Relaxed structures: amorphous Ti56Nb44 oxide

A learned potential made each cell by melting and quenching, and DFT then relaxed it at 0 K.

A cell of the glass, with its volume free (Nb14O69Ti17), relaxed in r2SCAN+rVV10:
100
Lattice="10.9143 0 0 0 10.9143 0 0 0 10.9143" pbc="T T T"
Ti 7.441 0.531 0.039
O 10.824 8.917 0.032
O 5.652 5.006 0.11
Ti 10.632 5.403 0.445
O 5.434 7.797 0.36
O 9.516 4.034 0.608
Nb 5.189 3.35 0.724
O 8.85 1.623 0.769
O 2.023 8.664 1.215
O 2.435 0.727 1.281
O 4.324 9.716 1.394
O 1.093 4.668 1.497
O 9.859 6.728 1.633
O 7.003 0.286 1.701
Ti 0.261 8.304 1.848
O 6.577 3 1.925
O 3.816 3.491 1.982
Nb 5.096 8.03 2.263
Nb 2.583 10.261 2.418
O 4.107 6.521 2.545
O 6.849 7.126 2.54
O 9.51 8.947 2.568
Ti 7.795 1.814 2.683
Ti 2.099 3.772 2.662
O 0.758 9.806 3.003
O 1.02 7.144 3.076
Nb 8.588 7.241 3.074
O 0.998 2.383 3.266
O 9.302 0.596 3.43
O 3.483 8.636 3.546
O 5.933 9.416 3.57
O 8.978 2.95 3.727
O 3.5 0.201 3.84
Ti 2.581 6.739 3.804
O 2.402 4.927 3.978
O 6.724 1.548 4.188
O 9.051 5.894 4.221
Nb 9.934 10.023 4.255
Ti 10.583 2.107 4.392
O 8.398 8.525 4.581
Nb 4.672 9.913 4.781
O 6.931 4.434 4.945
O 0.363 0.232 4.98
O 10.694 3.83 5.227
O 4.393 2.978 5.417
Nb 6.264 2.842 5.482
Nb 8.982 4.415 5.494
O 2.314 7.255 5.542
O 4.749 8.256 5.802
O 10.564 8.489 5.814
O 2.402 1.549 5.937
O 8.882 10.543 6.018
O 5.195 0.178 6.154
O 10.532 1.791 6.504
O 8.101 2.778 6.51
Ti 8.389 8.696 6.49
O 7.327 7.018 6.628
O 2.012 9.812 6.634
Ti 1.158 0.575 6.801
Nb 1.191 8.101 6.756
Nb 3.621 2.37 7.134
O 9.259 5.374 7.053
O 6.889 9.366 7.223
Nb 5.639 7.654 7.336
Ti 9.132 1.044 7.364
O 5.66 2.916 7.463
O 1.251 6.336 7.729
O 2.742 3.859 7.791
O 4.585 6.265 8.036
Ti 5.685 10.77 8.036
O 7.269 0.85 8.052
O 9.152 8.174 8.15
O 10.359 10.836 8.237
O 1.826 1.428 8.346
O 4.241 1.001 8.37
O 4.791 9.102 8.411
Ti 7.133 2.788 8.65
Nb 8.279 6.23 8.581
O 0.865 8.689 8.657
O 7.435 4.551 8.811
O 9.055 2.274 8.996
Nb 1.791 5.092 8.985
O 6.64 7.09 9.142
Ti 9.931 9.397 9.369
O 0.397 4.12 9.71
Ti 4.781 6.316 9.931
O 9.411 6.209 9.968
O 3.444 7.709 9.957
O 3.337 5.162 10.075
O 2.839 10.176 10.077
O 5.848 10.583 10.065
Nb 2.45 1.138 10.161
O 8.543 10.139 10.204
O 6.485 2.267 10.292
Ti 1.701 8.269 10.254
O 1.127 6.535 10.437
Ti 4.557 9.328 10.427
O 3.763 2.381 10.543
Ti 10.013 2.557 10.553
O 0.666 1.606 10.662

A cell of the glass, with its volume free (Nb14O71Ti18), relaxed in r2SCAN+rVV10:
103
Lattice="11.0118 0 0 0 11.0118 0 0 0 11.0118" pbc="T T T"
O 8.947 4.463 0.078
Ti 8.232 6.201 0.333
O 10.105 6.904 0.285
Nb 2.624 4.023 0.426
O 9.156 9.366 0.42
O 2.955 9.405 0.501
O 1.976 7.16 0.564
O 0.843 4.837 0.669
O 0.695 0.141 0.983
Ti 4.869 9.634 0.991
O 8.89 0.754 1.099
Nb 8.327 2.467 1.05
O 10.447 2.708 1.097
O 6.588 4.082 1.331
O 6.563 9.125 1.379
O 2.295 2.527 1.521
O 3.491 5.227 1.557
Nb 0.488 6.833 1.592
Nb 10.008 10.169 1.833
Ti 0.667 1.831 2.028
O 7.734 6.744 1.971
O 0.03 8.591 2.146
O 4.701 0.002 2.217
O 6.926 1.816 2.304
O 4.748 7.698 2.552
O 8.598 3.646 2.778
Ti 6.577 7.978 2.814
Ti 3.755 6.209 3.042
O 10.842 5.688 3.059
O 10.653 0.683 3.205
O 1.963 7.04 3.154
Nb 6.459 3.713 3.307
Ti 5.921 0.584 3.382
O 5.282 5.13 3.438
O 8.938 9.92 3.364
O 0.606 3.07 3.509
O 6.361 9.752 3.756
O 5.285 2.351 4.021
Nb 10.071 3.807 4.061
O 2.698 5.12 4.318
Ti 9.357 0.296 4.55
O 7.621 0.922 4.746
Nb 0.993 6.195 4.686
O 6.527 7.591 4.714
O 7.332 4.118 4.955
O 4.891 0.064 5.08
O 9.592 2.311 5.129
O 0.183 7.795 5.143
O 3.111 2.671 5.437
O 10.61 4.988 5.403
Nb 5.709 9.117 5.468
O 4.038 8.022 5.584
Ti 4.573 1.691 5.842
Ti 3.142 4.391 5.992
O 10.187 10.493 5.961
Ti 7.919 2.326 6.193
O 4.811 4.934 6.183
O 6.071 2.48 6.51
O 1.852 5.866 6.473
Ti 0.071 9.002 6.505
O 7.253 9.643 6.474
O 1.78 9.382 6.741
Nb 6.579 4.765 6.98
O 8.225 3.823 7.232
Ti 3.288 8.383 7.216
O 4.641 9.707 7.237
O 8.528 1.086 7.405
O 0.419 2.026 7.402
O 3.603 1.254 7.55
O 6.861 6.451 7.643
O 2.525 3.821 7.768
O 10.249 8.187 7.926
Ti 7.49 10.441 8.075
O 6.123 0.608 8.322
Ti 1.715 5.481 8.423
O 4.46 7.268 8.415
Ti 10.136 1.123 8.452
Nb 1.966 1.964 8.47
O 1.989 7.328 8.47
O 5.857 4.095 8.591
Nb 4.463 10.909 8.866
O 0.047 5.127 9.037
O 6.599 9.101 8.987
O 9.204 10.339 9.013
O 0.747 0.383 9.108
O 3.103 9.413 9.1
Ti 6.155 7.356 9.216
O 9.861 2.417 9.617
Nb 9.784 8.578 9.743
O 2.966 0.828 9.879
O 2.88 5.521 9.903
O 8.231 7.386 9.859
O 1.473 3.052 9.982
Nb 3.116 7.662 10.135
O 0.572 8.998 10.219
Ti 10.639 3.977 10.395
O 6.528 5.793 10.434
O 7.215 2.419 10.479
Nb 6.011 3.875 10.47
Ti 1.712 10.43 10.572
O 5.17 10.698 10.584
O 4.281 3.267 10.702
O 4.878 7.814 10.761
